Relaxed structures from a DFT study of anatase TiO2 with 2 Y for Ti and 2 Cl for O in 8 formula units; lowest arrangement found, stress-free

They can include metastable forms, forms that only their symmetry keeps from distorting, and reference structures, such as a clean host or a free molecule. Many lattices were held, and may come from another functional. Learned potentials proposed many of the starting structures, and made any amorphous part.

A crystal, started in the anatase structure (Ti3YO7Cl), relaxed in PBEsol with the lattice free:
{"group": "P-1", "cell": {"a": 5.451, "b": 5.552, "c": 10.627, "alpha": 98.62, "beta": 90.34, "gamma": 91.22}, "sites": [["Cl", "2i", 0.2356, 0.0685, 0.931], ["O", "2i", 0.0986, 0.3314, 0.4287], ["O", "2i", 0.1371, 0.4461, 0.7907], ["O", "2i", 0.1664, 0.7904, 0.3525], ["O", "2i", 0.2729, 0.0946, 0.2132], ["O", "2i", 0.3075, 0.6157, 0.0744], ["O", "2i", 0.3621, 0.1355, 0.5761], ["O", "2i", 0.397, 0.6643, 0.6428], ["Ti", "2i", 0.1085, 0.795, 0.1806], ["Ti", "2i", 0.1373, 0.442, 0.6113], ["Ti", "2i", 0.3685, 0.0882, 0.3953], ["Y", "2i", 0.4613, 0.6574, 0.8626]]}

A crystal, started in the anatase structure (Ti3YO7Cl), relaxed in r2SCAN+rVV10 with the lattice free:
{"group": "P-1", "cell": {"a": 5.458, "b": 5.553, "c": 10.654, "alpha": 98.96, "beta": 90.04, "gamma": 91.25}, "sites": [["Cl", "2i", 0.2359, 0.0699, 0.9294], ["O", "2i", 0.0965, 0.3283, 0.4294], ["O", "2i", 0.135, 0.4511, 0.7903], ["O", "2i", 0.1691, 0.7866, 0.3518], ["O", "2i", 0.272, 0.0931, 0.2139], ["O", "2i", 0.305, 0.6158, 0.0731], ["O", "2i", 0.36, 0.1347, 0.5763], ["O", "2i", 0.3992, 0.6633, 0.6412], ["Ti", "2i", 0.1071, 0.7936, 0.1809], ["Ti", "2i", 0.137, 0.4443, 0.6112], ["Ti", "2i", 0.368, 0.087, 0.3957], ["Y", "2i", 0.4639, 0.6564, 0.862]]}

A crystal, started in the anatase structure (Ti3YO7Cl), relaxed in LDA with the lattice free:
{"group": "P-1", "cell": {"a": 5.391, "b": 5.495, "c": 10.536, "alpha": 98.76, "beta": 90.15, "gamma": 91.11}, "sites": [["Cl", "2i", 0.2374, 0.0702, 0.9323], ["O", "2i", 0.0977, 0.3295, 0.4287], ["O", "2i", 0.1379, 0.4468, 0.7919], ["O", "2i", 0.1669, 0.787, 0.3516], ["O", "2i", 0.2697, 0.0959, 0.2136], ["O", "2i", 0.3067, 0.6165, 0.0718], ["O", "2i", 0.3613, 0.1369, 0.5768], ["O", "2i", 0.3968, 0.6656, 0.6433], ["Ti", "2i", 0.1059, 0.7946, 0.1795], ["Ti", "2i", 0.1367, 0.4388, 0.6115], ["Ti", "2i", 0.3681, 0.0889, 0.3945], ["Y", "2i", 0.4634, 0.6572, 0.8628]]}
